Relaxed structures from a DFT study of one Ir atom on free-standing monolayer h-BN with a six-atom hole (one ring)

They can include metastable forms and reference structures, such as a clean host or a free molecule. Learned potentials proposed many of the starting structures, and made any amorphous part.

A slab (B33IrN33, net moment 3 μB), relaxed in r2SCAN+rVV10:
67
Lattice="14.9964 0 0 -7.4982 12.9873 0 0 0 14" pbc="T T F"
Ir 0.857 0.5 0.026
N 6.253 0.724 0.006
N 8.731 0.708 0.014
N 11.209 0.671 0.026
N 3.781 0.752 0.008
B 7.489 1.44 0.008
B 9.949 1.431 0.019
B 2.538 1.467 0.012
B 5.013 1.458 0.004
B 12.21 1.554 0.03
N 0.069 2.696 0.025
N 2.542 2.901 0.008
N 5.024 2.902 0.001
N 7.51 2.889 0.006
N 10.004 2.877 0.019
N 12.53 2.858 0.032
B -1.125 3.491 0.029
B 1.251 3.532 0.018
B 3.769 3.615 0.004
B 6.259 3.615 0.003
B 8.748 3.61 0.013
B 11.242 3.614 0.027
N -1.229 4.976 0.029
N 1.242 5.005 0.019
N 11.254 5.041 0.028
N 3.753 5.055 0.007
N 6.256 5.061 0.006
N 8.755 5.056 0.016
B -2.473 5.743 0.029
B 0.003 5.733 0.024
B 2.483 5.746 0.014
B 4.991 5.767 0.008
B 7.499 5.772 0.013
B 10.003 5.776 0.024
N -2.517 7.206 0.029
N -0.024 7.187 0.023
N 2.475 7.196 0.016
N 4.978 7.21 0.014
N 7.493 7.226 0.018
N 9.992 7.227 0.026
B -1.266 7.928 0.026
B 1.221 7.915 0.02
B 3.715 7.934 0.017
B 6.214 7.902 0.018
B 8.75 7.93 0.024
B -3.762 7.975 0.028
N -3.804 9.436 0.027
N -1.287 9.375 0.023
N 1.211 9.358 0.02
N 3.713 9.369 0.022
N 6.185 9.374 0.024
N 8.74 9.423 0.028
B 7.45 9.798 0.027
B -2.533 10.124 0.024
B -0.034 10.089 0.02
B 2.46 10.08 0.022
B 4.932 10.175 0.027
B -5.038 10.269 0.027
N -0.03 11.534 0.016
N 2.471 11.52 0.023
N -2.544 11.562 0.019
N 5.018 11.557 0.034
N -5.13 11.7 0.023
B 1.229 12.239 0.017
B 3.778 12.172 0.028
B -3.816 12.306 0.017
B -1.282 12.266 0.013

A slab (B33IrN33, net moment 3 μB), relaxed in r2SCAN+rVV10:
67
Lattice="14.9964 0 0 -7.4982 12.9873 0 0 0 14" pbc="T T F"
N 3.703 0.691 6.998
N 6.232 0.704 6.998
N 8.756 0.704 6.998
N 11.284 0.691 6.998
B 5.002 1.429 6.998
B 7.494 1.421 6.999
B 9.986 1.428 6.999
B 2.733 1.62 6.997
B 12.253 1.62 6.999
N -0.002 2.847 6.998
N 2.471 2.929 6.997
N 4.984 2.869 6.999
N 7.494 2.861 7.001
N 10.006 2.869 7
N 12.519 2.927 7
B -1.156 3.613 7
B 1.151 3.614 6.998
B 3.759 3.64 6.999
B 6.246 3.591 7.001
B 8.743 3.59 7.002
B 11.231 3.639 7.001
N 6.241 5.023 7.003
N 8.749 5.022 7.003
N -1.245 5.071 7.002
N 1.239 5.072 7
N 3.741 5.056 7.001
N 11.249 5.055 7.003
B 7.495 5.743 7.003
B -2.488 5.787 7.003
B -0.003 5.801 7.001
B 2.482 5.788 7.001
B 4.997 5.766 7.002
B 9.993 5.765 7.003
N -2.508 7.229 7.003
N -0.003 7.244 7.002
N 2.502 7.23 7.001
N 4.995 7.195 7.002
N 7.495 7.169 7.002
N 9.996 7.193 7.003
B -3.767 7.947 7.003
B 3.761 7.949 7
B 6.251 7.901 7
B 8.74 7.899 7.002
B -1.258 7.956 7.002
B 1.252 7.956 7.001
N 6.256 9.322 6.998
N 8.736 9.318 7
N -3.789 9.392 7.001
N -1.267 9.398 7.001
N 1.26 9.399 7
N 3.782 9.394 6.998
B 7.497 10.04 6.998
B -5.069 10.12 7.001
B -2.539 10.102 7.001
B -0.004 10.104 7
B 2.532 10.103 6.998
B 5.064 10.124 6.997
N -2.579 11.547 6.999
N -0.004 11.548 6.999
N 2.57 11.548 6.998
N -5.203 11.562 7
N 5.194 11.565 6.998
Ir 7.512 11.978 6.999
B -3.917 12.2 6.999
B -1.293 12.241 6.999
B 1.285 12.241 6.998
B 3.909 12.2 6.998

A slab (B33IrN33, net moment 3 μB), relaxed in r2SCAN+rVV10:
67
Lattice="14.9964 0 0 -7.4982 12.9873 0 0 0 14" pbc="T T F"
Ir 14.122 0.489 6.997
N 3.773 0.665 7
N 6.251 0.701 6.997
N 8.729 0.718 7.001
N 11.201 0.746 7
B 5.033 1.425 6.997
B 7.494 1.434 6.999
B 2.773 1.548 6.998
B 9.969 1.452 7.002
B 12.444 1.46 7
N -0.082 2.69 6.997
N 2.453 2.852 6.995
N 4.979 2.871 6.996
N 7.472 2.883 7
N 9.959 2.895 7.004
N 12.441 2.894 7.001
B -1.265 3.525 7
B 1.111 3.485 6.997
B 3.741 3.608 6.996
B 6.235 3.603 6.998
B 8.724 3.608 7.002
B 11.214 3.608 7.003
N -1.256 4.999 7.001
N 1.216 4.97 6.998
N 3.729 5.035 6.996
N 6.227 5.05 6.998
N 11.23 5.048 7.003
N 8.726 5.054 7.002
B -2.497 5.739 7.002
B -0.016 5.726 7
B 2.459 5.737 6.998
B 4.98 5.77 6.997
B 7.484 5.766 7
B 9.992 5.761 7.002
N -2.489 7.189 7.001
N 0.01 7.181 7
N 2.503 7.2 6.999
N 4.991 7.221 6.998
N 7.49 7.22 7
N 10.005 7.203 7.001
B -3.728 7.927 7.001
B -1.235 7.909 7.001
B 1.252 7.922 7
B 6.233 7.924 6.998
B 8.769 7.896 7.001
B 3.748 7.969 6.998
N -3.727 9.363 7.002
N -1.224 9.352 7
N 1.273 9.368 6.999
N 3.79 9.43 6.997
N 6.243 9.417 6.998
N 8.797 9.367 7.003
B 7.533 9.792 7.001
B -2.474 10.073 7.001
B 0.02 10.082 6.999
B 2.519 10.118 6.998
B -4.945 10.168 7.003
B 5.025 10.262 6.997
N -5.032 11.55 7.005
N -2.485 11.513 7
N 0.016 11.528 6.999
N 2.529 11.555 6.999
N 5.116 11.694 6.996
B -3.792 12.166 7.002
B -1.243 12.232 6.999
B 1.267 12.26 7
B 3.801 12.3 6.999
